Relaxed point defects in GaN (P63mc)

Each is one defect in a periodic cell, named by the atoms that it adds and removes. Nearby atoms may have rearranged, and its site needn't be the most stable one. Unless it was free, the lattice is the bulk crystal's, which may come from another functional.

One interstitial N atom (Ga36N37, charge +2, atomic moments summing to 0.8 μB), loosely relaxed in r2SCAN:
73
Lattice="9.5448 0 0 4.7724 8.266 0 0 0 10.377" pbc="T T T"
Ga 4.778 2.743 0
N 5.213 8.015 1.536
N 3.25 0.013 1.926
N 6.321 0.017 1.928
N 1.599 2.74 1.948
N 7.943 2.759 1.939
N 3.197 5.521 1.931
N 6.378 5.481 1.921
N 9.559 5.501 1.94
N 4.774 2.765 1.95
N 9.152 0.239 2.271
Ga 3.204 1.839 2.613
Ga 6.345 1.845 2.612
Ga 4.777 4.588 2.608
Ga 7.974 4.591 2.591
Ga 11.157 4.587 2.581
Ga 9.559 7.339 2.591
Ga 6.683 7.199 2.669
Ga 12.43 7.222 2.708
Ga 9.542 2.158 2.769
N 3.193 1.839 4.55
N 6.376 1.842 4.55
N 4.785 4.598 4.542
N 7.968 4.598 4.527
N 11.148 4.597 4.523
N 9.559 7.345 4.533
N 6.381 7.352 4.531
N 9.558 1.885 4.626
N 12.72 7.342 4.575
Ga 0.011 0.013 5.174
Ga 3.214 0.012 5.199
Ga 6.346 0.02 5.212
Ga 1.636 2.784 5.22
Ga 4.782 2.761 5.195
Ga 7.934 2.782 5.225
Ga 3.191 5.483 5.2
Ga 6.376 5.496 5.19
Ga 9.56 5.511 5.189
N 1.608 2.763 7.145
N 4.781 2.751 7.138
N 7.96 2.758 7.149
N 3.177 5.488 7.124
N 6.392 5.489 7.117
N 9.558 5.5 7.13
N 4.787 8.251 7.135
N 7.978 8.252 7.129
N 11.137 8.257 7.138
Ga 1.634 0.929 7.715
Ga 7.939 0.924 7.737
Ga 4.785 6.366 7.696
Ga 4.784 0.922 7.784
Ga 3.197 3.664 7.799
Ga 6.367 3.661 7.789
Ga 9.557 3.672 7.782
Ga 7.973 6.416 7.772
Ga 11.142 6.418 7.774
N 4.781 6.339 9.642
N 1.627 0.913 9.685
N 4.786 0.911 9.726
N 7.962 0.896 9.709
N 6.376 3.644 9.735
N 3.183 3.652 9.746
N 9.552 3.658 9.73
N 7.962 6.415 9.723
N 11.141 6.415 9.723
Ga 4.798 8.197 9.925
Ga 7.973 2.738 10.35
Ga 3.177 5.492 10.342
Ga 6.383 5.481 10.331
Ga 7.982 8.248 10.343
Ga 11.135 8.245 10.348
Ga 1.587 2.744 10.359
Ga 9.553 5.497 10.358

One interstitial N atom (Ga36N37, charge -2, atomic moments summing to 0.8 μB), loosely relaxed in r2SCAN:
73
Lattice="9.5448 0 0 4.7724 8.266 0 0 0 10.377" pbc="T T T"
Ga 4.754 2.746 0.012
Ga 7.968 2.744 0.031
Ga 6.359 5.53 0.04
Ga 14.309 8.261 0.004
N 11.146 2.848 1.83
N 6.371 0.006 1.939
N 4.774 2.761 1.946
N 3.192 5.517 1.937
N 9.534 5.507 1.935
N 8.03 8.24 1.851
N 14.287 8.255 1.919
N 7.988 2.747 1.967
N 6.369 5.562 1.977
Ga 3.141 1.822 2.613
Ga 6.375 1.85 2.597
Ga 4.791 4.603 2.599
Ga 7.938 4.59 2.606
Ga 11.136 4.598 2.561
Ga 9.548 7.347 2.566
Ga 12.733 7.353 2.582
Ga 9.646 1.82 2.686
Ga 6.391 7.477 2.711
N 1.7 1.029 3.717
N 6.352 1.822 4.541
N 11.112 4.532 4.512
N 4.76 4.584 4.546
N 9.499 7.336 4.517
N 12.686 7.316 4.53
N 3.417 1.933 4.648
N 7.93 4.575 4.56
N 9.301 1.862 4.667
N 6.294 7.138 4.682
Ga 3.071 0.044 5.096
Ga 1.574 2.602 5.068
Ga 9.532 5.491 5.146
Ga 4.882 2.811 5.249
Ga 12.696 5.474 5.151
Ga 11.098 8.253 5.151
Ga 14.311 8.26 5.166
Ga 7.847 2.779 5.258
Ga 6.339 5.412 5.261
N 1.577 2.725 7.089
N 9.536 5.499 7.107
N 12.71 5.495 7.113
N 14.291 8.246 7.149
N 7.934 8.258 7.106
N 11.119 8.253 7.115
N 4.799 2.766 7.189
N 7.906 2.762 7.201
N 6.35 5.463 7.203
Ga 3.163 3.65 7.74
Ga 9.54 3.655 7.744
Ga 1.574 0.901 7.764
Ga 4.752 0.91 7.751
Ga 7.938 0.909 7.777
Ga 4.758 6.414 7.778
Ga 7.943 6.424 7.755
Ga 11.123 6.417 7.762
Ga 6.356 3.668 7.894
N 1.582 0.91 9.711
N 4.775 0.919 9.698
N 7.943 0.913 9.726
N 3.186 3.674 9.688
N 9.528 3.673 9.69
N 4.763 6.42 9.727
N 7.947 6.413 9.7
N 11.126 6.422 9.719
N 6.361 3.674 9.813
Ga 11.129 2.767 10.324
Ga 7.959 8.253 10.337
Ga 6.353 -0.001 10.372
Ga 3.177 5.499 10.37
Ga 9.529 5.498 10.366

One interstitial Ga atom (Ga37N36, charge +3), relaxed in r2SCAN:
73
Lattice="9.5448 0 0 4.7724 8.266 0 0 0 10.377" pbc="T T T"
Ga 1.592 0.918 1.297
N 0.039 0.02 1.938
N 3.145 0.019 1.941
N 6.365 0.005 1.939
N 1.591 2.715 1.936
N 4.8 2.77 1.941
N 7.926 2.772 1.94
N 3.188 5.507 1.938
N 6.365 5.475 1.94
N 9.54 5.507 1.938
Ga 6.363 1.837 2.608
Ga 4.773 4.59 2.608
Ga 7.955 4.591 2.61
Ga 11.137 4.626 2.603
Ga 9.575 7.33 2.604
Ga 12.699 7.33 2.604
Ga 3.346 1.929 2.767
Ga 9.379 1.932 2.765
Ga 6.364 7.154 2.767
N 6.368 1.841 4.542
N 4.778 4.595 4.542
N 7.959 4.596 4.543
N 11.141 4.586 4.527
N 9.541 7.357 4.528
N 12.741 7.357 4.527
N 3.194 1.845 4.63
N 9.54 1.846 4.628
N 6.368 7.339 4.63
Ga 6.369 0.005 5.176
Ga 4.809 2.778 5.226
Ga 7.924 2.778 5.227
Ga 11.139 2.779 5.227
Ga 3.187 5.515 5.176
Ga 6.367 5.475 5.227
Ga 9.55 5.515 5.176
Ga 7.975 8.26 5.23
Ga 14.306 8.261 5.229
N 9.552 5.513 7.115
N 12.723 5.513 7.115
N 11.138 8.259 7.115
N 4.786 2.761 7.151
N 7.941 2.763 7.152
N 11.136 2.76 7.175
N 6.365 5.492 7.153
N 4.77 8.262 7.177
N 7.96 8.261 7.179
Ga 1.592 0.919 7.736
Ga 9.522 3.69 7.75
Ga 4.8 0.929 7.752
Ga 7.931 0.93 7.752
Ga 3.204 3.69 7.751
Ga 6.363 3.672 7.815
Ga 4.772 6.401 7.751
Ga 7.958 6.398 7.75
Ga 11.137 6.429 7.763
N 4.809 0.936 9.708
N 7.91 0.939 9.707
N 3.217 3.693 9.706
N 9.499 3.697 9.706
N 4.771 6.376 9.707
N 7.952 6.374 9.707
N 11.134 6.426 9.723
N 1.588 0.913 9.772
N 6.359 3.668 9.755
Ga 11.129 2.944 10.199
Ga 8.112 8.165 10.196
Ga 14.151 8.167 10.2
Ga 4.778 2.757 10.372
Ga 7.939 2.759 10.371
Ga 6.36 5.493 10.371
Ga 9.55 5.512 10.367
Ga 12.718 5.511 10.367
Ga 11.133 8.257 10.368

One interstitial Ga atom (Ga37N36, charge +1), loosely relaxed in r2SCAN:
73
Lattice="9.5448 0 0 4.7724 8.266 0 0 0 10.377" pbc="T T T"
Ga 3.181 5.509 0.004
Ga 9.545 5.509 0.004
Ga 11.135 8.263 0.004
N 11.144 2.839 1.842
N 8.038 8.224 1.841
N 14.252 8.227 1.848
N 4.798 2.766 1.932
N 7.937 2.768 1.932
N 6.369 5.488 1.931
N 6.369 0.004 1.951
N 3.191 5.508 1.952
N 9.543 5.506 1.952
Ga 3.216 1.85 2.429
Ga 9.521 1.857 2.425
Ga 6.374 7.316 2.427
Ga 6.367 1.831 2.591
Ga 4.773 4.595 2.591
Ga 7.963 4.595 2.591
Ga 11.14 4.61 2.57
Ga 9.567 7.337 2.57
Ga 12.717 7.339 2.57
Ga 1.588 0.917 3.84
N 6.37 1.84 4.538
N 4.78 4.595 4.537
N 7.96 4.595 4.537
N 11.141 4.625 4.528
N 9.577 7.335 4.529
N 12.71 7.337 4.529
N 3.2 1.845 4.628
N 9.538 1.847 4.642
N 6.369 7.335 4.644
Ga 6.371 0.008 5.181
Ga 4.812 2.777 5.211
Ga 7.927 2.777 5.214
Ga 3.194 5.512 5.181
Ga 6.369 5.475 5.212
Ga 9.546 5.511 5.182
Ga 11.144 2.914 5.33
Ga 8.098 8.197 5.33
Ga 14.19 8.191 5.336
N 4.788 2.759 7.145
N 7.946 2.76 7.149
N 3.184 5.511 7.122
N 6.367 5.496 7.146
N 9.551 5.511 7.123
N 11.14 8.261 7.122
N 11.14 2.773 7.212
N 7.974 8.256 7.212
N 14.305 8.256 7.216
Ga 1.596 0.919 7.797
Ga 4.806 0.933 7.798
Ga 7.929 0.933 7.8
Ga 3.214 3.691 7.798
Ga 6.367 3.673 7.804
Ga 9.521 3.69 7.799
Ga 4.775 6.396 7.799
Ga 7.959 6.397 7.797
Ga 11.14 6.428 7.785
N 1.59 0.915 9.724
N 4.792 0.928 9.723
N 7.933 0.928 9.725
N 3.202 3.682 9.723
N 6.363 3.672 9.734
N 9.524 3.682 9.724
N 4.773 6.403 9.723
N 7.953 6.403 9.721
N 11.136 6.426 9.733
Ga 11.136 2.776 10.298
Ga 7.975 8.251 10.297
Ga 14.295 8.251 10.3
Ga 4.783 2.759 10.354
Ga 7.942 2.76 10.353
Ga 6.363 5.495 10.353

One interstitial Ga atom (Ga37N36, charge +2, atomic moments summing to 0.8 μB), loosely relaxed in r2SCAN:
73
Lattice="9.5448 0 0 4.7724 8.266 0 0 0 10.377" pbc="T T T"
Ga 9.549 5.51 0.003
Ga 12.723 5.51 0.004
Ga 11.135 8.259 0.004
N 4.819 2.779 1.913
N 7.913 2.783 1.913
N 11.14 2.799 1.898
N 6.369 5.457 1.914
N 7.997 8.243 1.899
N 14.288 8.246 1.902
N 6.369 0.001 1.953
N 3.189 5.509 1.953
N 9.547 5.508 1.953
Ga 3.265 1.881 2.412
Ga 9.468 1.885 2.409
Ga 6.37 7.254 2.412
Ga 6.366 1.826 2.587
Ga 4.768 4.596 2.587
Ga 7.968 4.598 2.588
Ga 11.141 4.614 2.585
Ga 9.569 7.336 2.585
Ga 12.714 7.337 2.585
Ga 1.592 0.92 3.81
N 6.37 1.839 4.533
N 4.779 4.596 4.533
N 7.963 4.596 4.532
N 11.142 4.628 4.537
N 9.58 7.334 4.537
N 12.709 7.337 4.538
N 3.167 1.827 4.576
N 9.572 1.829 4.583
N 6.371 7.374 4.582
Ga 6.371 0.008 5.195
Ga 4.806 2.773 5.198
Ga 7.934 2.774 5.199
Ga 3.194 5.513 5.195
Ga 6.37 5.483 5.198
Ga 9.547 5.512 5.196
Ga 11.144 2.923 5.336
Ga 8.104 8.19 5.336
Ga 14.184 8.189 5.339
N 4.773 2.752 7.129
N 7.96 2.752 7.131
N 3.185 5.511 7.134
N 6.367 5.513 7.13
N 9.55 5.51 7.134
N 11.141 8.264 7.134
N 11.14 2.768 7.21
N 7.97 8.258 7.21
N 14.311 8.259 7.212
Ga 1.596 0.919 7.808
Ga 4.802 0.928 7.807
Ga 7.933 0.929 7.808
Ga 3.208 3.691 7.807
Ga 6.366 3.673 7.766
Ga 9.527 3.69 7.808
Ga 4.773 6.401 7.808
Ga 7.962 6.401 7.807
Ga 11.14 6.429 7.793
N 1.591 0.915 9.739
N 4.784 0.922 9.737
N 7.941 0.923 9.738
N 3.194 3.678 9.737
N 6.362 3.671 9.696
N 9.532 3.678 9.738
N 4.773 6.411 9.738
N 7.953 6.411 9.737
N 11.136 6.426 9.738
Ga 4.79 2.763 10.333
Ga 7.935 2.763 10.333
Ga 11.136 2.767 10.316
Ga 6.363 5.486 10.334
Ga 7.967 8.255 10.317
Ga 14.304 8.255 10.318

N in place of one Ga atom (Ga35N37, charge +2), loosely relaxed in r2SCAN:
72
Lattice="9.5448 0 0 4.7724 8.266 0 0 0 10.377" pbc="T T T"
N 9.538 0.01 0
Ga 4.767 2.749 0.019
Ga 7.995 2.767 0.029
Ga 11.086 2.763 0.029
Ga 6.389 5.543 0.027
Ga 9.542 5.509 0.022
Ga 12.694 5.544 0.027
Ga 7.935 8.218 0.028
Ga 11.15 8.216 0.03
N 9.545 0.003 1.536
N 3.19 0.011 1.948
N 6.357 0.012 1.949
N 1.605 2.756 1.949
N 7.941 2.758 1.948
N 3.19 5.498 1.948
N 6.359 5.498 1.947
N 4.773 2.754 1.959
N 9.546 5.512 1.969
Ga 9.544 1.864 2.517
Ga 6.385 7.335 2.515
Ga 12.705 7.335 2.516
Ga 3.191 1.842 2.616
Ga 6.355 1.844 2.616
Ga 4.774 4.581 2.615
Ga 7.957 4.595 2.625
Ga 11.135 4.594 2.625
Ga 9.545 7.347 2.625
N 9.548 1.826 4.471
N 6.354 7.357 4.471
N 12.743 7.358 4.472
N 3.185 1.839 4.556
N 6.368 1.84 4.556
N 4.777 4.595 4.555
N 7.954 4.592 4.572
N 11.146 4.592 4.572
N 9.55 7.358 4.573
Ga 0.004 0.003 5.124
Ga 3.171 0.008 5.186
Ga 6.382 0.009 5.187
Ga 1.593 2.745 5.186
Ga 7.959 2.745 5.187
Ga 4.776 2.758 5.195
Ga 3.198 5.523 5.186
Ga 6.356 5.522 5.186
Ga 9.549 5.514 5.197
N 4.774 2.754 7.143
N 9.547 5.511 7.146
N 4.775 8.265 7.058
N 3.159 0.004 7.171
N 6.39 0.004 7.171
N 1.584 2.731 7.17
N 7.964 2.731 7.169
N 3.199 5.528 7.169
N 6.349 5.528 7.168
Ga 1.535 0.886 7.772
Ga 4.774 0.922 7.776
Ga 8.015 0.884 7.771
Ga 3.186 3.671 7.776
Ga 6.361 3.671 7.773
Ga 9.546 3.682 7.785
Ga 7.962 6.424 7.785
Ga 11.131 6.425 7.785
Ga 4.774 6.494 7.773
N 4.77 0.908 9.737
N 3.174 3.67 9.738
N 6.362 3.67 9.736
N 9.54 3.681 9.734
N 7.957 6.42 9.735
N 11.127 6.421 9.733
N 1.278 0.74 9.846
N 8.27 0.728 9.849
N 4.766 6.776 9.838

N in place of one Ga atom (Ga35N37, charge -2), loosely relaxed in r2SCAN:
72
Lattice="9.5448 0 0 4.7724 8.266 0 0 0 10.377" pbc="T T T"
Ga 3.147 0.006 0.014
Ga 6.342 0.004 -0.001
Ga 4.754 2.757 0.016
Ga 6.317 5.519 0.016
Ga 9.519 5.504 0.011
Ga 12.7 5.5 0.027
Ga 7.916 2.74 0.063
Ga 11.018 2.699 0.158
N 4.63 7.848 1.739
N 3.163 0.03 1.946
N 7.866 2.806 1.927
N 11.072 8.261 1.943
N 4.756 2.764 1.956
N 12.622 5.413 1.969
N 9.514 5.52 1.952
N 6.341 5.562 1.952
N 11.061 2.673 2.211
Ga 7.904 4.579 2.537
Ga 6.398 1.853 2.557
Ga 4.76 4.624 2.57
Ga 12.658 7.312 2.56
Ga 9.492 7.35 2.585
Ga 6.244 7.531 2.573
Ga 3.192 1.838 2.66
Ga 11.047 4.551 2.653
N 10.305 1.607 2.996
N 9.794 1.909 4.374
N 6.406 1.853 4.531
N 4.789 4.622 4.54
N 7.977 4.637 4.505
N 6.384 7.372 4.534
N 9.548 7.369 4.546
N 12.745 7.391 4.534
N 3.272 1.864 4.601
N 11.151 4.644 4.596
Ga 8.063 2.768 4.996
Ga 0.046 0.068 5.107
Ga 6.392 5.541 5.135
Ga 3.184 0.023 5.193
Ga 6.373 0.026 5.161
Ga 1.707 2.813 5.239
Ga 4.845 2.793 5.197
Ga 9.542 5.535 5.197
Ga 3.207 5.554 5.177
N 7.996 2.76 7.027
N 6.351 0.007 7.116
N 9.545 0.026 7.081
N 6.382 5.52 7.09
N 12.716 5.506 7.129
N 3.173 0.014 7.151
N 1.609 2.771 7.177
N 4.782 2.778 7.155
N 9.539 5.521 7.152
Ga 7.946 0.943 7.738
Ga 4.777 6.425 7.723
Ga 1.577 0.934 7.807
Ga 4.77 0.934 7.786
Ga 6.401 3.684 7.755
Ga 9.545 3.674 7.797
Ga 7.945 6.44 7.792
Ga 11.136 6.44 7.785
Ga 3.184 3.683 7.851
N 4.733 6.365 9.63
N 4.741 0.917 9.727
N 7.905 0.928 9.672
N 6.334 3.678 9.694
N 9.508 3.665 9.745
N 7.928 6.434 9.734
N 11.111 6.427 9.729
N 1.537 0.903 9.754
N 3.102 3.628 9.808
Ga 14.236 8.217 10.342

N in place of one Ga atom (Ga35N37, charge -4), loosely relaxed in r2SCAN:
72
Lattice="9.5448 0 0 4.7724 8.266 0 0 0 10.377" pbc="T T T"
Ga 2.994 0.021 0.027
Ga 11.144 2.865 0.015
N 9.748 1.127 0.242
N 8.014 2.669 1.9
N 3.196 5.487 1.937
N 9.559 5.488 1.934
N 11.131 8.234 1.921
N 4.822 2.73 1.967
N 1.721 2.806 1.973
N 6.401 5.453 1.962
N 7.926 8.251 1.977
Ga 9.682 1.641 2.195
Ga 7.985 4.485 2.535
Ga 3.23 1.831 2.621
Ga 6.432 1.816 2.563
Ga 4.792 4.576 2.593
Ga 11.161 4.585 2.61
Ga 9.527 7.332 2.571
Ga 12.707 7.293 2.607
Ga 6.418 7.242 2.686
N 4.798 8.117 2.741
N 6.387 1.816 4.525
N 9.597 1.897 4.51
N 7.966 4.561 4.496
N 9.513 7.337 4.513
N 3.219 1.822 4.579
N 4.781 4.579 4.559
N 11.14 4.587 4.556
N 6.483 7.26 4.649
N 12.615 7.273 4.586
Ga 4.78 8.259 4.873
Ga 8.026 2.727 5.139
Ga 1.587 2.735 5.187
Ga 4.814 2.738 5.215
Ga 3.174 5.493 5.222
Ga 6.402 5.459 5.238
Ga 9.531 5.501 5.155
Ga 11.096 8.236 5.161
Ga 7.965 8.258 5.267
N 14.289 8.236 7.025
N 1.618 2.751 7.142
N 7.98 2.761 7.07
N 3.175 5.48 7.148
N 9.519 5.527 7.1
N 11.053 8.213 7.06
N 3.155 0.024 7.211
N 4.801 2.739 7.162
N 6.374 5.459 7.162
Ga 7.928 0.864 7.684
Ga 9.554 3.68 7.734
Ga 1.476 0.9 7.822
Ga 3.207 3.658 7.827
Ga 4.778 6.443 7.825
Ga 7.923 6.435 7.806
Ga 11.128 6.418 7.764
Ga 4.799 0.916 7.873
Ga 6.42 3.612 7.891
N 7.267 1.178 9.353
N 9.59 3.783 9.646
N 4.778 6.364 9.688
N 11.11 6.425 9.716
N 4.583 0.902 9.797
N 1.477 1.059 9.795
N 3.221 3.703 9.754
N 6.42 3.692 9.799
N 7.912 6.454 9.753
Ga 6.283 0 10.328
Ga 8.238 2.456 10.292
Ga 9.507 5.538 10.346
Ga 3.236 5.578 10.339
Ga 4.836 2.759 10.366
Ga 6.3 5.511 10.359

N in place of one Ga atom (Ga35N37, charge +1, atomic moments summing to 0.8 μB), loosely relaxed in r2SCAN:
72
Lattice="9.5448 0 0 4.7724 8.266 0 0 0 10.377" pbc="T T T"
Ga 8.009 2.736 0.028
Ga 4.791 2.765 0.002
Ga 9.503 5.485 0.013
Ga 12.666 5.532 0.042
Ga 6.375 5.568 0.027
Ga 11.124 8.2 0.043
N 14.067 8.122 0.111
N 14.206 8.201 1.582
N 1.584 2.742 1.928
N 6.335 5.49 1.95
N 7.941 8.265 1.927
N 4.764 2.749 1.95
N 7.923 2.74 1.95
N 9.512 5.491 1.963
N 12.695 5.481 1.969
N 11.095 8.252 1.97
Ga 9.529 1.83 2.494
Ga 6.35 7.336 2.493
Ga 3.173 1.831 2.585
Ga 6.335 1.823 2.614
Ga 4.747 4.573 2.614
Ga 7.929 4.578 2.625
Ga 11.099 4.569 2.613
Ga 9.506 7.327 2.613
Ga 12.656 7.306 2.579
N 3.188 1.842 4.528
N 9.545 1.818 4.463
N 6.346 7.358 4.463
N 12.743 7.358 4.518
N 6.363 1.833 4.558
N 4.768 4.595 4.558
N 7.94 4.585 4.58
N 11.137 4.603 4.555
N 9.553 7.345 4.555
Ga 0.013 0.009 5.162
Ga 3.181 0.006 5.154
Ga 6.374 0.002 5.2
Ga 7.959 2.731 5.195
Ga 1.595 2.754 5.155
Ga 4.771 2.756 5.193
Ga 3.188 5.522 5.2
Ga 6.344 5.529 5.195
Ga 9.543 5.511 5.2
N 0.059 0.033 7.106
N 3.218 0.002 7.102
N 1.612 2.783 7.102
N 4.79 2.764 7.14
N 9.545 5.509 7.146
N 6.417 0 7.172
N 7.974 2.718 7.183
N 6.343 5.545 7.182
N 3.21 5.555 7.173
Ga 4.803 0.925 7.774
Ga 8.038 0.869 7.82
Ga 1.649 0.951 7.778
Ga 3.204 3.696 7.774
Ga 6.377 3.681 7.784
Ga 9.569 3.672 7.781
Ga 11.129 6.424 7.798
Ga 4.773 6.525 7.822
Ga 7.965 6.45 7.781
N 4.859 0.931 9.726
N 1.737 1.001 9.666
N 3.237 3.739 9.727
N 6.391 3.689 9.742
N 9.559 3.654 9.731
N 7.946 6.448 9.731
N 11.089 6.4 9.745
N 8.179 0.649 9.915
N 4.656 6.757 9.913
Ga 3.203 0.033 10.349
Ga 1.631 2.755 10.35

N in place of one Ga atom (Ga35N37, charge -1, atomic moments summing to 0.8 μB), loosely relaxed in r2SCAN:
72
Lattice="9.5448 0 0 4.7724 8.266 0 0 0 10.377" pbc="T T T"
Ga 4.753 2.749 0.005
Ga 9.516 5.504 0.003
Ga 12.687 5.495 0.015
Ga 14.241 8.232 0.001
Ga 7.923 8.261 0.006
Ga 7.915 2.737 0.059
Ga 11.028 2.689 0.111
N 4.669 8.067 1.844
N 3.158 0.013 1.945
N 4.742 2.758 1.95
N 7.873 2.801 1.928
N 6.324 5.54 1.937
N 9.509 5.523 1.946
N 11.084 8.261 1.938
N 12.64 5.442 1.963
N 11.028 2.688 2.207
Ga 7.907 4.574 2.537
Ga 3.214 1.813 2.647
Ga 6.398 1.849 2.554
Ga 4.752 4.606 2.578
Ga 12.68 7.335 2.561
Ga 6.278 7.429 2.559
Ga 9.506 7.353 2.585
Ga 11.047 4.598 2.658
N 10.391 1.641 3.039
N 9.762 1.915 4.337
N 6.408 1.849 4.526
N 4.784 4.615 4.54
N 7.972 4.642 4.503
N 6.385 7.37 4.522
N 9.551 7.369 4.543
N 12.741 7.384 4.532
N 3.26 1.858 4.588
N 11.15 4.647 4.594
Ga 8.028 2.791 5.014
Ga 0.038 0.04 5.103
Ga 6.382 5.539 5.147
Ga 3.188 0.014 5.193
Ga 6.374 0.022 5.168
Ga 1.714 2.828 5.236
Ga 4.84 2.785 5.196
Ga 9.538 5.541 5.2
Ga 3.211 5.554 5.19
N 7.994 2.754 7.026
N 3.171 0.008 7.147
N 6.351 0.004 7.118
N 9.544 0.025 7.075
N 4.776 2.769 7.149
N 6.369 5.52 7.1
N 12.718 5.506 7.141
N 1.597 2.76 7.16
N 9.535 5.516 7.15
Ga 7.947 0.935 7.745
Ga 6.391 3.679 7.75
Ga 4.771 6.433 7.748
Ga 1.577 0.923 7.801
Ga 4.768 0.927 7.785
Ga 3.18 3.676 7.837
Ga 9.54 3.672 7.794
Ga 7.942 6.435 7.789
Ga 11.13 6.438 7.785
N 4.74 0.911 9.726
N 7.913 0.923 9.681
N 6.332 3.67 9.689
N 9.513 3.659 9.748
N 4.726 6.388 9.674
N 7.923 6.424 9.732
N 11.106 6.424 9.728
N 1.541 0.894 9.751
N 3.1 3.626 9.802
Ga 6.341 0.001 10.369
Ga 6.318 5.504 10.374

N in place of one Ga atom (Ga35N37, charge -3, atomic moments summing to 0.7 μB), loosely relaxed in r2SCAN:
72
Lattice="9.5448 0 0 4.7724 8.266 0 0 0 10.377" pbc="T T T"
Ga 3.048 0.004 0.037
Ga 11.186 2.914 0.023
N 9.877 1.188 0.19
N 8.012 2.682 1.901
N 3.189 5.477 1.932
N 9.55 5.489 1.946
N 11.121 8.227 1.928
N 4.815 2.727 1.961
N 1.688 2.797 1.965
N 6.393 5.453 1.955
N 7.928 8.248 1.977
Ga 9.649 1.699 2.35
Ga 3.221 1.824 2.613
Ga 6.422 1.804 2.565
Ga 7.973 4.504 2.554
Ga 4.786 4.575 2.59
Ga 11.153 4.592 2.614
Ga 9.525 7.331 2.585
Ga 12.696 7.288 2.604
N 4.783 8.128 2.646
Ga 6.402 7.251 2.665
N 6.386 1.813 4.524
N 9.59 1.888 4.489
N 7.961 4.562 4.509
N 9.512 7.333 4.525
N 3.209 1.822 4.569
N 4.776 4.575 4.553
N 11.136 4.587 4.557
N 6.461 7.269 4.629
N 12.625 7.276 4.579
Ga 4.771 8.245 4.899
Ga 8.011 2.727 5.145
Ga 1.588 2.74 5.182
Ga 4.809 2.736 5.201
Ga 3.177 5.492 5.218
Ga 6.389 5.464 5.226
Ga 9.531 5.5 5.168
Ga 11.099 8.234 5.167
Ga 7.957 8.255 5.251
N 14.284 8.24 7.013
N 4.8 2.731 7.149
N 1.606 2.755 7.138
N 7.981 2.751 7.079
N 3.173 5.483 7.147
N 9.52 5.514 7.115
N 11.06 8.215 7.074
N 3.148 0.015 7.201
N 6.37 5.466 7.157
Ga 7.922 0.866 7.705
Ga 1.482 0.903 7.78
Ga 4.784 0.904 7.849
Ga 6.41 3.624 7.848
Ga 3.21 3.658 7.797
Ga 9.547 3.674 7.756
Ga 4.773 6.445 7.819
Ga 7.928 6.427 7.804
Ga 11.127 6.414 7.772
N 7.398 1.097 9.438
N 3.244 3.696 9.729
N 9.578 3.747 9.689
N 4.785 6.404 9.702
N 11.109 6.405 9.721
N 4.616 0.898 9.777
N 1.492 1.02 9.788
N 6.424 3.679 9.774
N 7.923 6.445 9.75
Ga 8.115 2.561 10.305
Ga 3.24 5.581 10.34
Ga 11.061 8.245 10.34
Ga 4.84 2.743 10.367
Ga 6.306 5.515 10.358
Ga 9.511 5.532 10.364

Ga in place of one N atom (Ga37N35, charge +2, atomic moments summing to 1.5 μB), loosely relaxed in r2SCAN:
72
Lattice="9.5448 0 0 4.7724 8.266 0 0 0 10.377" pbc="T T T"
Ga 4.763 2.75 0.017
Ga 0.103 0.062 1.711
N 6.376 0.019 1.943
N 7.915 2.799 1.948
N 3.204 5.505 1.945
N 6.381 5.452 1.949
N 9.559 5.519 1.941
N 3.18 0.002 1.957
N 4.76 2.745 1.967
N 1.601 2.762 1.954
Ga 3.185 1.841 2.632
Ga 6.354 1.863 2.623
Ga 4.789 4.568 2.623
Ga 7.973 4.602 2.601
Ga 11.133 4.598 2.6
Ga 9.549 7.342 2.6
Ga 9.501 2.137 2.761
Ga 6.593 7.15 2.769
Ga 12.478 7.197 2.76
N 7.974 4.607 4.538
N 11.144 4.606 4.534
N 9.559 7.351 4.533
N 3.186 1.841 4.566
N 6.371 1.847 4.561
N 9.548 1.881 4.64
N 4.784 4.594 4.561
N 6.399 7.331 4.643
N 12.725 7.347 4.617
Ga 0.02 0.016 5.201
Ga 3.226 0.016 5.22
Ga 6.339 0.026 5.215
Ga 1.624 2.789 5.221
Ga 4.777 2.759 5.214
Ga 7.93 2.794 5.224
Ga 3.19 5.478 5.215
Ga 6.381 5.472 5.226
Ga 9.556 5.519 5.202
N 7.945 2.789 7.145
N 11.141 2.782 7.147
N 6.387 5.484 7.145
N 9.549 5.513 7.142
N 12.71 5.492 7.136
N 7.979 8.257 7.145
N 11.111 8.26 7.137
N -0.001 -0.001 7.183
N 4.771 2.753 7.159
Ga 1.646 0.95 7.709
Ga 7.896 0.96 7.698
Ga 4.779 6.359 7.698
Ga 4.771 0.925 7.815
Ga 3.187 3.67 7.816
Ga 6.353 3.668 7.823
Ga 9.544 3.683 7.792
Ga 7.961 6.424 7.791
Ga 11.134 6.428 7.785
N 7.882 0.956 9.645
N 4.769 6.346 9.645
N 1.628 0.941 9.67
N 9.537 3.67 9.74
N 7.947 6.423 9.74
N 11.135 6.427 9.735
N 4.761 0.913 9.76
N 3.173 3.666 9.76
N 6.351 3.665 9.759
Ga 14.286 8.248 9.776
Ga 11.127 8.26 10.349
Ga 7.949 2.761 10.371
Ga 11.121 2.759 10.364
Ga 6.365 5.502 10.37
Ga 9.542 5.509 10.364
Ga 12.718 5.505 10.353
Ga 7.948 8.251 10.362
